Relaxed structures: P63/mcm Nb5N6(0001) on Pm-3m TmTl(111)

1 cell of Nb5N6(0001) on 1 of TmTl(111), with [2-1-10] along [10-1]; the film is strained by +0.8% and +0.8% in the plane and −0.4% along its normal. The learned potential PET-MAD placed the film on the substrate, for up to three pairs of terminations. DFT then relaxed up to 6 Å on each side of the interface, with the rest of the substrate held and the rest of the film rigid, and the same atoms of each slab alone.

The interface (18 N, 15 Nb, 6 Tl and 6 Tm atoms), relaxed in r2SCAN+rVV10:
45
Lattice="5.243 0 0 -2.6215 4.5405 0 0 0 40.96" pbc="T T F"
Tl 0.002 3.034 6.523
Tm 2.623 1.516 7.464
Tl 5.239 0 8.372
Tm -0.003 3.026 9.721
Tl 2.622 1.516 10.789
Tm 0 0 11.917
Tl 0 3.027 12.988
Tm 2.613 1.512 14.096
Tl 2.617 4.531 15.207
Tm -0.013 3.019 16.328
Tl 2.615 1.501 17.496
Tm 2.616 4.527 18.779
Nb -0.005 3.013 19.405
N -0.823 1.468 20.374
N 1.743 3.079 20.375
N -0.931 4.497 20.373
Nb 3.481 0.04 21.709
Nb 0.919 1.489 21.712
Nb 3.454 2.981 21.71
N -0.827 1.511 23.036
N 1.711 3.056 23.037
N -0.895 4.486 23.027
Nb -0.015 3.019 24.288
Nb 2.621 4.523 24.307
N 0.819 1.507 25.552
N -1.721 3.054 25.554
N 0.888 4.484 25.554
Nb 1.759 0.029 26.878
Nb 4.322 1.494 26.878
Nb 1.77 2.981 26.877
N 0.819 1.506 28.202
N -1.72 3.057 28.202
N 0.888 4.481 28.201
Nb -0.001 3.01 29.468
Nb 2.616 4.525 29.469
N -0.84 1.509 30.732
N 1.716 3.041 30.734
N -0.886 4.486 30.733
Nb 3.51 0.042 32.041
Nb 0.914 1.454 32.042
Nb 3.435 2.998 32.042
N -0.835 1.546 33.383
N 1.681 3.024 33.385
N -0.853 4.466 33.39
Nb -0.003 3.009 34.266

The strained slab of P63/mcm Nb5N6(0001) alone (18 N and 15 Nb atoms), relaxed in r2SCAN+rVV10:
33
Lattice="5.243 0 0 -2.6215 4.5405 0 0 0 28" pbc="T T F"
Nb 0 3.007 6.603
N -0.83 1.539 7.508
N 1.684 3.023 7.509
N -0.857 4.459 7.507
Nb 3.512 0.05 8.846
Nb 0.923 1.447 8.848
Nb 3.427 2.988 8.846
N -0.838 1.509 10.162
N 1.711 3.034 10.161
N -0.881 4.479 10.161
Nb -0.007 3.003 11.38
Nb 2.616 4.515 11.442
N 0.824 1.499 12.674
N -1.716 3.046 12.676
N 0.892 4.476 12.676
Nb 1.764 0.022 14
Nb 4.327 1.487 14
Nb 1.775 2.974 13.999
N 0.824 1.498 15.324
N -1.715 3.05 15.324
N 0.892 4.474 15.323
Nb 0.004 3.003 16.59
Nb 2.621 4.517 16.591
N -0.835 1.502 17.854
N 1.72 3.033 17.857
N -0.882 4.479 17.855
Nb 3.514 0.034 19.163
Nb 0.918 1.446 19.164
Nb 3.439 2.99 19.164
N -0.83 1.539 20.505
N 1.685 3.016 20.507
N -0.848 4.458 20.512
Nb 0.002 3.001 21.388

The interface (18 N, 15 Nb, 6 Tl and 6 Tm atoms), relaxed in r2SCAN+rVV10:
45
Lattice="5.243 0 0 -2.6215 4.5405 0 0 0 40.96" pbc="T T F"
Tm 0.002 0.001 6.605
Tl 0.002 3.027 7.128
Tm 2.622 1.512 8.523
Tl 0.001 0.001 9.722
Tm -0.001 3.025 10.734
Tl 2.621 1.514 11.89
Tm 0 0 12.96
Tl -0.001 3.032 14.143
Tm 2.63 1.518 14.887
Tl -2.598 4.535 16.339
Tl 2.62 1.527 17.876
Tm -0.006 3.041 18.898
Nb 5.23 0.016 19.452
N 0.797 1.552 20.462
N -1.704 3.086 20.464
N 0.871 4.483 20.471
Nb 1.773 0.047 21.792
Nb 4.308 1.535 21.793
Nb 1.751 2.987 21.791
N 0.818 1.516 23.118
N -1.742 3.079 23.112
N 0.894 4.513 23.121
Nb -0.001 0.011 24.36
Nb -0.011 3.042 24.387
N -0.836 1.52 25.634
N 1.72 3.086 25.634
N -0.914 4.513 25.632
Nb 3.457 0.047 26.958
Nb 0.906 1.533 26.957
Nb 3.47 2.999 26.958
N -0.834 1.519 28.281
N 1.717 3.089 28.282
N -0.913 4.512 28.282
Nb -0.004 0.014 29.549
Nb -0.007 3.037 29.549
N 0.828 1.515 30.815
N -1.745 3.077 30.812
N 0.896 4.525 30.813
Nb 1.801 0.027 32.122
Nb 4.322 1.569 32.121
Nb 1.724 2.983 32.122
N 3.552 0.003 33.47
N 0.825 1.477 33.465
N -1.775 3.1 33.463
Nb -0.004 0.011 34.346
